Relaxed structures: GaAs0.8125Sb0.1875/Al0.25Ga0.75As0.5625Sb0.4375 on GaAs(001)

Each layer is strained to the substrate's lattice, and an alloy is one quasirandom cell.

A superlattice of the two layers (Al7As35Ga41Sb13), relaxed in r2SCAN:
96
Lattice="7.9917 0 0 0 7.9917 0 0 0 35.5687" pbc="T T T"
Ga 3.993 0.005 0.689
Ga 0.003 0.108 0.722
Ga 4.012 3.994 0.725
Ga 7.966 3.899 0.768
As 1.999 0.039 2.139
As 5.992 0.037 2.135
As 1.998 3.961 2.148
As 5.985 3.962 2.183
Ga 1.919 5.997 3.509
Ga 6.068 6.005 3.521
Ga 2.024 1.999 3.631
Ga 5.965 1.989 3.64
As 0.001 1.995 5.021
As 0.001 5.997 5.008
As 3.993 1.994 5.112
Sb 3.991 5.999 5.06
Ga 0 0.002 6.446
Ga 7.991 3.994 6.443
Ga 3.993 0.074 6.611
Ga 3.995 3.923 6.605
As 1.939 0.012 7.948
As 6.05 0.012 7.95
As 1.941 3.983 7.949
As 6.049 3.983 7.95
Ga 1.891 1.994 9.382
Ga 6.099 1.997 9.386
Ga 1.907 5.996 9.364
Ga 6.082 5.994 9.368
As 0.002 1.991 10.897
Sb 3.992 1.991 10.908
As 0.001 5.996 10.889
Sb 3.992 5.998 10.91
Ga 7.989 0.007 12.337
Ga 0.009 3.984 12.316
Ga 3.984 3.994 12.526
Ga 3.997 7.99 12.548
As 6.055 3.978 13.813
As 1.934 0.01 13.866
As 6.056 0.007 13.87
As 1.932 3.983 13.856
Ga 6.102 5.956 15.231
Ga 1.952 2.001 15.319
Ga 6.039 2.026 15.294
Ga 1.884 5.989 15.262
As 4.008 2.023 16.69
Sb 4.006 5.976 16.744
As 7.979 2.015 16.79
As 7.974 5.968 16.786
Al 4.088 0.133 18.204
Al 7.901 7.987 18.172
Ga 3.988 3.885 18.279
Ga 0.005 3.991 18.261
Sb 1.996 0.028 19.734
As 5.998 0.039 19.695
As 2.001 3.942 19.736
As 5.991 3.96 19.687
Ga 5.936 5.987 21.064
Ga 6.015 2.009 21.175
Ga 2.099 5.892 21.203
Al 1.981 2.084 21.327
As 4.048 2.012 22.65
As 4.068 5.977 22.637
As 7.94 2.014 22.697
Sb 7.961 5.979 22.691
Al 4.097 0 24.063
Ga 4.091 3.996 24.089
Ga 7.901 0.105 24.211
Ga 7.883 3.892 24.225
Sb 2.04 0.039 25.689
As 5.948 0.031 25.67
Sb 2.03 3.959 25.69
As 5.945 3.959 25.661
Ga 5.981 5.97 27.04
Ga 5.914 2.018 27.156
Ga 1.983 5.995 27.257
Ga 2.121 1.999 27.374
As 4.083 2.02 28.787
Sb 7.948 2.008 28.796
Sb 4.053 5.983 28.772
Sb 7.911 5.975 28.785
Al 4.123 0.115 30.281
Ga 4.031 3.907 30.351
Al 7.84 7.985 30.421
Ga 7.974 3.994 30.471
Sb 2.031 0.026 31.83
As 2.045 3.951 31.83
As 5.931 0.038 31.91
As 5.958 3.969 31.876
Ga 2.122 5.894 33.307
Ga 5.886 5.985 33.274
Ga 5.973 2.019 33.375
Al 2.009 2.09 33.42
As 4.001 2.02 34.843
As 7.978 2.027 34.798
As 4.01 5.974 34.838
Sb 7.99 5.977 34.793
